Relaxed structures from a DFT study of interstitial H in amorphous In-Ga-Zn oxide (In:Ga:Zn = 1:3:2)

They can include metastable forms and reference structures, such as a clean host or a free molecule. Learned potentials proposed many of the starting structures, and made any amorphous part.

A periodic cell (Ga36HIn12O96Zn24, charge -1), relaxed in r2SCAN:
169
Lattice="12.8171 0 0 0 12.8171 0 0 0 12.8171" pbc="T T T"
Ga 3.32 10.188 0.15
O 12.496 10.697 0.443
O 2.994 11.995 0.379
O 4.967 9.389 0.538
Ga 2.877 5.009 0.724
O 11.728 6.652 0.701
O 6.362 6.998 0.711
Ga 12.769 5.099 0.785
Ga 9.784 0.587 0.866
O 12.653 3.19 0.924
Zn 4.488 7.509 0.86
O 6.058 12.158 0.988
In 0.296 8.818 1.166
Ga 4.369 2.658 1.251
Ga 9.412 8.976 1.261
O 8.324 1.329 1.6
O 2.373 9.473 1.582
Zn 6.293 10.249 1.614
Ga 12.597 12.154 1.644
Zn 7.761 3.325 1.652
O 4.293 4.449 1.755
O 1.458 5.399 1.774
O 9.026 7.229 1.814
Zn 2.746 0.032 2.095
Ga 6.707 0.652 2.077
O 8.167 10.018 2.095
O 10.895 12.705 2.132
O 11.061 9.023 2.151
O 6.066 2.428 2.319
Ga 7.258 6.938 2.302
O 0.843 0.637 2.53
O 3.533 1.682 2.569
Ga 0.071 2.319 2.58
O 3.871 6.941 2.56
O 11.752 4.925 2.748
In 11.01 6.922 2.712
O 8.87 4.244 2.937
O 0.46 7.67 2.892
O 6.516 5.392 3.035
O 4.999 10.441 3.103
Ga 3.179 10.111 3.213
O 0.127 11.035 3.199
O 11.171 2.165 3.283
Ga 2.247 7.348 3.325
Ga 4.61 5.415 3.437
Ga 10.526 3.837 3.588
Zn 0.66 5.104 3.716
O 6.934 8.138 3.665
O 6.218 0.333 3.83
O 2.725 11.803 3.761
O 0.981 3.206 3.881
Ga 8.2 9.475 3.941
Ga 10.723 0.393 4.029
In 11.337 10.016 4.057
Ga 5.727 2.162 4.291
Ga 7.68 4.711 4.304
In 2.776 2.429 4.421
O 2.346 5.851 4.427
H 10.661 6.521 4.44
O 2.636 8.835 4.369
Ga 5.692 11.471 4.436
O 9.987 11.489 4.412
O 4.459 3.669 4.498
Ga 0.952 12.209 4.488
O 9.692 8.785 4.698
O 7.338 10.785 4.881
O 7.188 3.074 5.018
O 9.309 0.958 5.082
O 4.918 6.216 5.146
O 12.207 0.211 5.159
O 1.917 0.881 5.444
O 10.165 4.151 5.372
Zn 6.438 7.363 5.363
O 0.015 5.788 5.63
O 7.813 5.926 5.633
Zn 11.06 7.591 5.664
O 12.262 9.142 5.765
Zn 1.449 9.161 5.842
O 4.775 1.392 5.856
O 4.804 11.211 6.011
In 8.675 11.998 6.023
O 1.332 11.112 6.144
In 8.929 2.566 6.194
Ga 1.757 6.016 6.178
In 3.171 12.352 6.36
In 4.631 4.791 6.538
Zn 12.741 1.164 6.767
In 11.676 4.621 6.829
O 2.555 4.447 6.873
O 2.109 7.631 6.982
O 6.541 8.37 7.001
Zn 8.895 5.686 7.124
O 7.688 1.092 7.243
Zn 5.789 10.104 7.21
Zn 12.343 10.602 7.236
Ga 5.898 1.754 7.258
O 11.421 2.557 7.319
O 10.64 6.644 7.356
O 5.869 3.584 7.605
O 7.495 11.041 7.62
O 10.297 11.244 7.613
O 9.083 3.737 7.908
O 1.388 1.778 8.029
O 4.572 6.321 8.226
Ga 1.687 3.567 8.303
O 12.587 12.48 8.317
Ga 3.268 7.752 8.407
O 0.191 4.644 8.474
Ga 8.9 10.324 8.51
O 3.087 12.266 8.455
O 4.061 9.447 8.568
In 6.417 7.245 8.653
O 12.364 9.129 8.659
Ga 11.046 7.878 8.776
Ga 10.411 2.752 8.862
O 7.928 5.846 8.854
O 5.676 1.113 8.951
Zn 7.138 4.026 8.983
Ga 1.42 0.166 9.078
O 9.316 8.673 9.166
Ga 10.89 12.235 9.19
In 7.767 0.679 9.377
O 10.001 1.047 9.36
Zn 4.081 0.686 9.749
O 2.8 3.777 9.774
Ga 3.392 10.714 9.838
O 2.574 6.836 9.852
O 8.906 11.599 9.887
Zn 3.969 5.347 10.004
Zn 9.524 5.638 9.987
O 11.258 6.657 10.146
O 7.737 2.659 10.231
O 10.483 3.94 10.311
Zn 12.43 4.779 10.332
Zn 0.283 9.797 10.348
O 1.597 11.28 10.286
O 11.565 11.131 10.534
O 2.344 1.043 10.622
O 6.387 7.656 10.642
O 5.692 4.707 10.69
O 4.604 11.892 10.808
O 0.219 2.813 10.928
Zn 8.389 8.447 10.978
Ga 2.065 2.835 11.184
O 3.497 9.474 11.265
O 7.153 0.178 11.391
Zn 6.238 2.956 11.503
Ga 1.734 6.994 11.472
Zn 5.494 9.163 11.456
Zn 9.124 3.062 11.589
O 8.888 6.622 11.556
Ga 8.138 11.483 11.586
O 7.329 9.895 11.742
O 0.703 5.431 11.826
In 6.948 5.884 11.922
O 0.697 8.48 11.853
Zn 1.599 12.466 11.917
Zn 10.807 7.189 11.973
Ga 11 10.76 12.196
Ga 5.456 12.784 12.173
Ga 12.193 2.042 12.346
O 10.082 9.095 12.328
O 5.114 1.779 12.534
O 10.357 1.887 12.495
O 3.251 6.493 12.494
O 7.673 3.949 12.648
O 9.567 11.819 12.713
O 0.027 0.379 12.754
O 2.857 3.295 12.766

A periodic cell (Ga36HIn12O96Zn24, charge -1), relaxed in HSE06:
169
Lattice="12.8171 0 0 0 12.8171 0 0 0 12.8171" pbc="T T T"
Ga 3.352 10.198 0.179
O 3.025 11.998 0.398
O 12.447 10.707 0.462
O 4.984 9.377 0.557
Ga 2.882 4.994 0.736
O 11.639 6.526 0.697
O 6.361 6.976 0.7
Ga 9.788 0.601 0.84
Ga 12.771 5.062 0.809
Zn 4.49 7.493 0.867
O 12.665 3.158 0.961
O 6.084 12.18 0.963
In 0.323 8.885 1.193
Ga 4.37 2.65 1.261
Ga 9.417 8.963 1.297
O 8.335 1.364 1.549
Zn 7.786 3.366 1.632
O 2.386 9.493 1.594
Zn 6.297 10.28 1.601
Ga 12.583 12.165 1.647
O 4.312 4.44 1.742
O 1.466 5.362 1.787
O 9.025 7.235 1.851
Ga 6.725 0.694 2.026
Zn 2.765 0.006 2.124
O 8.169 10.025 2.106
O 10.9 12.765 2.121
O 11.062 8.997 2.187
O 6.095 2.461 2.303
Ga 7.255 6.938 2.289
O 0.862 0.598 2.553
O 3.599 1.633 2.586
Ga 0.134 2.296 2.61
O 3.875 6.914 2.566
In 11.065 6.889 2.692
O 11.805 4.903 2.795
O 0.48 7.657 2.828
O 8.925 4.251 2.91
O 6.549 5.391 3.035
O 4.987 10.492 3.086
Ga 3.187 10.078 3.23
O 0.087 11.031 3.201
O 11.245 2.179 3.342
Ga 2.245 7.309 3.318
Ga 4.635 5.393 3.435
Ga 10.559 3.835 3.603
O 6.889 8.147 3.636
Zn 0.727 4.995 3.738
O 6.301 0.374 3.788
O 2.704 11.752 3.777
O 1.124 3.121 3.879
Ga 8.132 9.481 3.931
Ga 10.759 0.426 4.033
In 11.303 10.017 4.062
Ga 5.797 2.223 4.26
Ga 7.759 4.739 4.282
O 2.351 5.853 4.447
H 10.641 6.566 4.405
O 2.615 8.802 4.364
O 9.991 11.528 4.365
Ga 5.663 11.577 4.375
In 2.885 2.304 4.486
O 4.469 3.684 4.474
Ga 0.944 12.197 4.479
O 9.608 8.885 4.771
O 7.27 10.787 4.907
O 7.248 3.119 4.999
O 9.365 0.977 5.12
O 4.946 6.193 5.145
O 12.23 0.212 5.173
Zn 6.459 7.327 5.34
O 10.15 4.151 5.37
O 1.98 0.778 5.492
O 0.017 5.647 5.607
O 7.91 5.988 5.567
Zn 10.87 7.644 5.678
O 12.193 9.108 5.746
O 4.845 1.457 5.77
Zn 1.374 9.062 5.817
O 4.84 11.271 5.979
In 8.74 12.01 5.972
O 1.269 11.021 6.141
In 8.938 2.586 6.21
Ga 1.718 5.96 6.178
In 3.079 12.129 6.415
In 4.598 4.797 6.531
Zn 12.726 1.167 6.799
In 11.636 4.624 6.847
Zn 6.133 10.159 6.821
O 2.557 4.436 6.896
O 2.006 7.567 6.99
O 6.558 8.347 6.981
Zn 8.848 5.702 7.142
O 7.692 1.148 7.243
Ga 5.9 1.783 7.224
O 11.395 2.566 7.327
Zn 12.338 10.563 7.252
O 10.623 6.652 7.364
O 7.67 11.076 7.537
O 5.856 3.611 7.583
O 10.397 11.262 7.637
O 9.094 3.78 7.91
O 1.378 1.805 8.036
O 4.505 6.341 8.23
Ga 1.669 3.582 8.32
Ga 3.13 7.729 8.435
O 12.61 12.526 8.37
O 0.162 4.639 8.483
Ga 9.007 10.356 8.517
O 3.038 12.25 8.476
In 6.324 7.274 8.645
O 3.804 9.416 8.592
O 12.386 9.11 8.68
O 7.862 5.883 8.84
Ga 11.065 7.869 8.788
O 5.671 1.112 8.902
Ga 10.397 2.771 8.871
Zn 7.083 4.056 8.998
Ga 1.422 0.22 9.109
O 9.354 8.701 9.17
Ga 10.926 12.278 9.21
In 7.762 0.718 9.358
O 10 1.066 9.367
Zn 4.098 0.63 9.711
O 2.782 3.778 9.786
O 2.501 6.793 9.887
Ga 3.32 10.673 9.871
O 8.885 11.635 9.866
Zn 3.938 5.35 10.005
Zn 9.494 5.654 9.96
O 7.729 2.679 10.219
O 11.238 6.655 10.156
O 10.467 3.959 10.309
Zn 12.42 4.783 10.347
O 1.571 11.286 10.341
Zn 0.267 9.804 10.379
O 11.523 11.118 10.544
O 2.361 1.05 10.625
O 6.365 7.683 10.621
O 5.68 4.72 10.688
O 4.58 11.874 10.816
O 0.226 2.806 10.954
Zn 8.371 8.463 10.952
Ga 2.069 2.834 11.194
O 3.493 9.47 11.316
O 7.125 0.189 11.351
Zn 6.248 2.972 11.517
O 8.852 6.637 11.526
Ga 1.704 6.978 11.518
Zn 5.491 9.19 11.46
Zn 9.132 3.077 11.582
Ga 8.123 11.51 11.559
O 7.329 9.92 11.714
O 0.686 5.415 11.855
In 6.932 5.901 11.897
O 0.673 8.468 11.905
Zn 1.635 12.482 11.938
Zn 10.766 7.166 11.989
Ga 10.963 10.75 12.204
Ga 5.441 12.792 12.158
Ga 12.21 2.035 12.37
O 10.068 9.086 12.364
O 5.127 1.784 12.546
O 10.375 1.89 12.474
O 3.233 6.484 12.517
O 7.681 3.979 12.626
O 9.545 11.833 12.701
O 0.055 0.381 12.776
O 2.855 3.28 12.78

A periodic cell (Ga36HIn12O96Zn24, charge +1), relaxed in r2SCAN:
169
Lattice="12.8171 0 0 0 12.8171 0 0 0 12.8171" pbc="T T T"
O 12.738 0.438 0.036
Ga 3.232 10.201 0.094
O 12.49 10.745 0.424
O 2.865 11.985 0.383
O 4.888 9.434 0.503
Ga 2.87 5.059 0.743
Ga 0.003 5.187 0.739
O 11.791 6.762 0.736
O 6.322 7.042 0.719
Zn 4.457 7.558 0.822
Ga 9.743 0.587 0.938
O 12.601 3.307 0.967
In 0.217 8.806 1.049
O 5.979 12.221 0.992
Ga 4.326 2.681 1.232
Ga 9.362 9.116 1.196
O 2.297 9.435 1.528
Zn 6.208 10.324 1.539
O 8.948 7.331 1.632
O 8.307 1.338 1.705
Zn 7.752 3.351 1.655
Ga 12.517 12.111 1.717
O 4.287 4.477 1.752
O 1.454 5.555 1.798
O 8.091 10.137 2.03
Zn 2.675 0.075 2.066
Ga 6.651 0.69 2.083
O 11.033 9.086 2.063
O 6.025 2.469 2.291
Ga 7.244 7.025 2.292
O 10.782 12.616 2.277
O 3.434 1.735 2.54
Ga 0.134 2.354 2.549
O 0.743 0.612 2.592
In 10.754 6.927 2.628
O 3.998 6.962 2.58
O 8.912 4.32 2.902
O 11.707 5.108 2.906
O 6.585 5.438 3.027
O 0.582 7.805 2.974
Ga 3.116 10.141 3.122
O 4.938 10.43 3.072
O 11.214 2.23 3.268
O 0.053 10.95 3.258
Ga 4.714 5.39 3.408
Ga 2.449 7.334 3.405
Ga 10.537 3.888 3.598
H 0.613 8.58 3.562
Zn 0.666 5.154 3.716
O 2.673 11.818 3.706
O 6.067 0.371 3.808
O 7.196 8.164 3.755
O 0.997 3.266 3.853
Ga 8.093 9.769 3.886
Ga 10.818 0.549 4.01
In 11.332 9.776 4.106
Ga 5.708 2.19 4.277
Ga 7.722 4.708 4.307
O 2.598 8.901 4.349
In 2.774 2.45 4.441
O 10.481 7.792 4.436
Ga 5.462 11.537 4.431
O 4.481 3.686 4.49
O 2.311 5.871 4.484
Ga 0.939 12.145 4.513
O 9.562 10.585 4.668
O 7.259 3.011 4.921
O 7.081 10.866 4.934
O 9.337 0.706 5.046
O 4.937 6.241 5.109
O 12.109 0.027 5.192
O 1.807 0.919 5.418
O 10.156 4.085 5.383
Zn 6.484 7.371 5.378
O 12.814 5.798 5.724
O 7.768 5.861 5.686
O 12.432 9.183 5.83
O 4.686 1.42 5.87
Zn 11.614 7.398 5.902
Zn 1.642 9.272 5.997
O 4.64 11.23 6.029
In 8.936 2.423 6.134
In 8.533 11.893 6.107
O 1.384 11.184 6.19
Ga 1.77 6.01 6.251
In 3.125 12.506 6.447
In 4.662 4.836 6.536
Zn 12.738 1.087 6.777
O 2.574 4.436 6.887
In 11.661 4.511 6.876
O 2.157 7.64 7.002
O 6.512 8.389 7.001
Zn 8.936 5.646 7.112
O 7.641 1.02 7.185
Zn 5.682 10.108 7.197
Ga 5.855 1.737 7.257
O 11.376 2.451 7.302
Zn 12.311 10.593 7.269
O 10.689 6.525 7.45
O 5.877 3.567 7.562
O 10.218 11.209 7.628
O 7.404 10.996 7.715
O 9.04 3.641 7.841
O 1.396 1.731 8.035
O 4.611 6.322 8.223
Ga 1.714 3.519 8.314
O 12.55 12.452 8.302
Ga 3.323 7.756 8.434
O 0.201 4.573 8.476
O 3.061 12.285 8.517
In 6.479 7.239 8.644
O 4.038 9.477 8.55
Ga 8.844 10.279 8.565
O 12.294 9.096 8.675
Ga 10.34 2.7 8.849
O 7.953 5.805 8.843
Ga 10.999 7.827 8.84
O 5.634 1.084 8.941
Zn 7.172 3.988 8.925
Ga 1.372 0.144 9.13
O 9.262 8.615 9.182
Ga 10.837 12.217 9.171
In 7.712 0.637 9.379
O 9.928 1.006 9.354
Zn 4.035 0.719 9.802
O 2.803 3.744 9.796
O 2.589 6.807 9.832
Ga 3.363 10.743 9.831
O 8.88 11.555 9.933
Zn 3.977 5.323 9.985
Zn 9.506 5.61 10.024
O 7.702 2.635 10.215
O 11.254 6.619 10.215
O 10.446 3.894 10.287
Zn 12.401 4.769 10.325
Zn 0.252 9.805 10.315
O 1.549 11.295 10.306
O 11.572 11.18 10.523
O 6.389 7.687 10.631
O 2.276 1.049 10.674
O 5.679 4.734 10.706
O 4.569 11.901 10.838
O 0.178 2.847 10.986
Zn 8.344 8.453 11.011
Ga 2.03 2.846 11.219
O 3.447 9.466 11.221
O 7.143 0.186 11.412
Ga 1.748 7.019 11.435
Zn 5.463 9.184 11.436
Zn 6.209 2.987 11.486
Zn 9.078 3.034 11.585
O 8.871 6.621 11.573
Ga 8.114 11.484 11.629
O 0.706 5.463 11.809
O 0.681 8.489 11.799
O 7.307 9.899 11.843
In 6.923 5.901 11.945
Zn 10.753 7.21 12.007
Zn 1.456 12.479 11.954
Ga 5.433 0.01 12.16
Ga 10.991 10.816 12.169
O 10.075 9.147 12.277
Ga 12.127 2.105 12.399
O 5.051 1.817 12.496
O 3.225 6.534 12.509
O 10.302 1.923 12.595
O 7.651 3.955 12.648
O 2.786 3.338 12.814
O 9.558 11.84 12.755

A periodic cell (Ga36HIn12O96Zn24, charge +1), relaxed in HSE06:
169
Lattice="12.8171 0 0 0 12.8171 0 0 0 12.8171" pbc="T T T"
O 12.733 0.433 0.029
Ga 3.242 10.201 0.093
O 12.47 10.746 0.444
O 2.853 11.974 0.371
O 4.892 9.424 0.501
Ga 0.006 5.18 0.724
O 11.783 6.737 0.735
O 6.33 7.029 0.732
Ga 2.868 5.054 0.751
Zn 4.464 7.55 0.844
Ga 9.732 0.587 0.934
O 12.58 3.307 0.967
In 0.226 8.818 1.047
O 5.98 12.23 0.977
Ga 4.332 2.681 1.221
Ga 9.373 9.099 1.207
O 2.302 9.443 1.522
Zn 6.203 10.338 1.533
O 8.292 1.33 1.692
Zn 7.753 3.344 1.655
O 8.959 7.321 1.655
Ga 12.501 12.117 1.725
O 4.281 4.467 1.757
O 1.445 5.524 1.796
Zn 2.652 0.067 2.05
O 8.092 10.113 2.025
Ga 6.635 0.699 2.074
O 11.046 9.07 2.063
O 6.021 2.472 2.296
Ga 7.252 7.018 2.303
O 10.773 12.638 2.281
O 3.427 1.724 2.5
Ga 0.118 2.36 2.545
O 0.729 0.622 2.575
O 3.995 6.938 2.594
In 10.772 6.92 2.622
O 8.907 4.298 2.919
O 11.697 5.11 2.937
O 0.61 7.811 2.95
O 6.588 5.434 3.032
Ga 3.115 10.139 3.115
O 4.932 10.437 3.067
O 11.211 2.24 3.279
O 0.022 10.97 3.276
Ga 4.722 5.365 3.409
Ga 2.462 7.331 3.426
H 0.635 8.58 3.54
Ga 10.532 3.891 3.617
Zn 0.672 5.143 3.714
O 2.651 11.807 3.679
O 6.04 0.373 3.787
O 1.003 3.256 3.837
O 7.191 8.163 3.757
Ga 8.088 9.764 3.878
Ga 10.828 0.563 4.016
In 11.333 9.761 4.106
Ga 5.709 2.178 4.296
Ga 7.716 4.694 4.309
O 2.598 8.905 4.345
In 2.769 2.422 4.381
O 10.512 7.785 4.42
Ga 5.463 11.54 4.421
O 4.461 3.653 4.49
O 2.292 5.884 4.504
Ga 0.942 12.146 4.522
O 9.563 10.55 4.674
O 7.258 3.003 4.934
O 7.096 10.902 4.892
O 9.359 0.699 5.075
O 4.95 6.19 5.114
O 12.131 0.069 5.191
O 1.86 0.907 5.396
O 10.161 4.062 5.402
Zn 6.486 7.347 5.378
O 12.809 5.789 5.746
O 7.798 5.864 5.662
O 12.43 9.187 5.829
O 4.73 1.396 5.883
Zn 11.618 7.394 5.903
Zn 1.639 9.275 5.993
O 4.644 11.22 6.014
In 8.931 2.419 6.142
In 8.547 11.878 6.091
O 1.391 11.191 6.189
Ga 1.757 6.016 6.268
In 3.139 12.496 6.441
In 4.636 4.817 6.546
Zn 12.711 1.092 6.802
O 2.57 4.458 6.911
In 11.658 4.515 6.886
O 2.153 7.643 7.013
O 6.471 8.354 7.01
Zn 8.935 5.649 7.106
O 7.658 1.022 7.207
Zn 5.682 10.092 7.186
Ga 5.875 1.736 7.268
O 11.374 2.474 7.328
Zn 12.299 10.585 7.278
O 10.69 6.528 7.457
O 5.871 3.569 7.557
O 10.237 11.218 7.635
O 7.436 10.95 7.656
O 9.035 3.637 7.839
O 1.391 1.737 8.021
O 4.596 6.319 8.229
Ga 1.706 3.52 8.314
O 12.551 12.46 8.32
Ga 3.316 7.76 8.442
O 0.196 4.571 8.476
O 3.064 12.298 8.504
O 4.025 9.481 8.557
Ga 8.861 10.288 8.555
In 6.457 7.217 8.651
O 12.298 9.091 8.68
O 7.948 5.81 8.831
Ga 11.001 7.83 8.845
Ga 10.329 2.709 8.859
Zn 7.185 3.986 8.906
O 5.653 1.103 8.955
Ga 1.379 0.153 9.118
O 9.277 8.631 9.182
Ga 10.84 12.226 9.18
In 7.727 0.672 9.393
O 9.937 1.014 9.37
Zn 4.039 0.719 9.785
O 2.792 3.743 9.793
Ga 3.362 10.753 9.832
O 2.599 6.826 9.853
O 8.861 11.574 9.907
Zn 3.969 5.32 9.985
Zn 9.499 5.625 10.02
O 7.713 2.655 10.22
O 11.242 6.628 10.22
O 10.438 3.906 10.285
Zn 12.398 4.773 10.322
Zn 0.251 9.813 10.318
O 1.553 11.3 10.29
O 11.552 11.17 10.529
O 6.39 7.688 10.622
O 2.267 1.058 10.658
O 5.675 4.758 10.728
O 4.566 11.921 10.834
O 0.176 2.853 11.003
Zn 8.339 8.455 10.997
Ga 2.025 2.849 11.215
O 3.459 9.487 11.221
O 7.151 0.19 11.404
Ga 1.749 7.021 11.449
Zn 5.468 9.19 11.43
Zn 6.22 3.013 11.488
Zn 9.087 3.054 11.598
O 8.857 6.625 11.571
Ga 8.119 11.49 11.61
O 0.703 5.471 11.805
O 0.687 8.492 11.815
O 7.308 9.912 11.81
Zn 1.46 12.488 11.941
In 6.923 5.911 11.952
Zn 10.739 7.206 12.016
Ga 5.445 0.024 12.146
Ga 10.984 10.814 12.179
O 10.071 9.147 12.292
Ga 12.123 2.098 12.403
O 5.066 1.827 12.492
O 3.211 6.54 12.536
O 10.301 1.92 12.599
O 7.658 3.971 12.654
O 9.554 11.845 12.745
O 2.795 3.347 12.798

A periodic cell (Ga36HIn12O96Zn24, charge +1), relaxed in r2SCAN:
169
Lattice="12.8171 0 0 0 12.8171 0 0 0 12.8171" pbc="T T T"
O 12.739 0.447 0
Ga 3.252 10.216 0.103
O 12.533 10.757 0.409
O 2.871 11.996 0.366
O 4.898 9.432 0.519
Ga 12.801 5.164 0.724
O 11.73 6.672 0.676
Ga 2.872 5.059 0.757
O 6.332 7.081 0.807
Ga 9.757 0.571 0.925
O 12.582 3.287 0.928
Zn 4.445 7.571 0.926
O 5.955 12.222 0.994
Ga 4.359 2.695 1.218
In 0.285 8.859 1.152
Ga 9.373 9.069 1.179
Zn 6.23 10.319 1.548
Zn 7.762 3.243 1.571
O 2.365 9.452 1.562
O 8.302 1.278 1.706
O 9.011 7.294 1.681
Ga 12.553 12.14 1.685
O 4.293 4.482 1.776
O 1.433 5.461 1.798
O 11.033 9.138 2.016
O 8.104 10.085 2.027
Zn 2.715 0.06 2.061
Ga 6.642 0.658 2.113
O 6.036 2.449 2.329
Ga 7.313 7.034 2.343
O 10.811 12.607 2.252
O 3.471 1.73 2.519
Ga 0.117 2.36 2.513
O 0.79 0.644 2.551
O 3.842 6.954 2.632
In 10.941 6.988 2.634
O 8.833 4.217 2.869
O 11.683 5.068 2.886
O 0.418 7.777 2.939
O 6.515 5.514 3.094
O 5.009 10.372 3.112
O 11.195 2.202 3.215
Ga 3.175 10.121 3.164
O 0.129 11.006 3.215
Ga 4.614 5.429 3.441
Ga 2.203 7.394 3.369
Ga 10.497 3.854 3.518
Zn 0.629 5.149 3.718
O 2.751 11.824 3.715
O 6.074 0.332 3.838
O 0.955 3.257 3.845
O 7.275 8.163 3.83
Ga 8.25 9.756 3.879
Ga 10.845 0.52 3.991
In 11.51 9.728 4.047
Ga 7.613 4.609 4.223
Ga 5.682 2.146 4.316
In 2.731 2.444 4.376
O 10.473 7.832 4.429
O 2.678 8.874 4.377
O 4.437 3.67 4.528
O 2.246 5.916 4.509
Ga 5.559 11.467 4.467
Ga 0.995 12.158 4.501
O 9.717 10.602 4.624
O 7.206 10.839 4.915
O 9.37 0.701 5.044
O 7.223 2.992 4.994
O 12.164 0.051 5.165
O 5.013 6.163 5.193
O 10.163 4.05 5.314
Zn 6.319 7.487 5.314
O 1.876 0.908 5.424
O 8.25 5.776 5.546
H 9.14 5.329 5.559
O 12.711 5.792 5.781
O 4.751 1.375 5.92
Zn 11.653 7.458 5.877
O 12.443 9.237 5.882
Zn 1.627 9.268 5.917
O 4.733 11.123 6.061
In 8.649 11.85 6.097
In 9.005 2.411 6.153
O 1.449 11.195 6.173
Ga 1.673 6.015 6.263
In 3.22 12.458 6.406
In 4.553 4.742 6.58
Zn 12.796 1.11 6.737
O 2.481 4.44 6.899
In 11.433 4.591 6.942
O 2.078 7.649 7.017
Zn 8.627 6.958 7.144
O 6.86 8.082 7.08
O 7.715 1.028 7.24
Ga 5.922 1.737 7.289
O 11.445 2.441 7.279
Zn 5.759 10.007 7.291
Zn 12.402 10.626 7.295
O 10.568 6.766 7.414
O 5.931 3.584 7.547
O 7.45 10.865 7.643
O 10.238 11.245 7.65
O 9.248 3.63 7.845
O 1.413 1.736 8.039
O 4.466 6.288 8.2
Ga 1.605 3.537 8.321
O 12.595 12.443 8.297
Ga 3.231 7.765 8.436
O 0.084 4.59 8.476
O 3.126 12.276 8.499
O 4.159 9.409 8.556
Ga 8.881 10.309 8.596
Zn 7.46 3.994 8.657
O 7.973 5.887 8.723
O 12.396 9.142 8.717
In 6.264 7.05 8.819
Ga 10.501 2.675 8.885
Ga 11.081 7.911 8.867
O 5.686 1.111 8.979
Ga 1.423 0.147 9.107
O 9.306 8.639 9.175
Ga 10.9 12.229 9.187
In 7.782 0.723 9.433
O 10.026 1.021 9.452
Zn 4.07 0.741 9.801
O 2.722 3.787 9.787
Ga 3.427 10.776 9.826
Zn 9.509 5.627 9.921
O 2.542 6.869 9.877
O 8.848 11.607 9.917
Zn 3.855 5.352 10.097
O 7.71 2.746 10.152
O 11.253 6.637 10.184
O 10.471 3.921 10.305
O 1.597 11.319 10.292
Zn 12.396 4.809 10.351
Zn 0.31 9.828 10.383
O 11.568 11.151 10.532
O 2.315 1.065 10.659
O 6.391 7.72 10.706
O 5.587 4.876 10.784
O 4.638 11.928 10.832
O 0.169 2.833 10.956
Zn 8.35 8.462 10.993
Ga 2.018 2.851 11.219
O 3.481 9.51 11.21
Zn 6.176 3.086 11.37
O 7.214 0.254 11.461
O 8.844 6.599 11.507
Ga 1.73 7.044 11.504
Zn 5.478 9.238 11.463
Zn 9.082 3.089 11.56
Ga 8.133 11.509 11.632
O 0.732 5.455 11.806
O 7.32 9.928 11.827
O 0.713 8.53 11.876
Zn 1.472 12.502 11.94
In 6.917 5.93 12.031
Zn 10.708 7.163 11.994
Ga 5.485 0.064 12.155
O 10.057 9.12 12.25
Ga 11.01 10.774 12.19
Ga 12.097 2.1 12.363
O 5.105 1.873 12.472
O 3.23 6.552 12.543
O 10.271 1.93 12.585
O 7.631 3.96 12.624
O 2.819 3.347 12.793
O 9.584 11.821 12.75
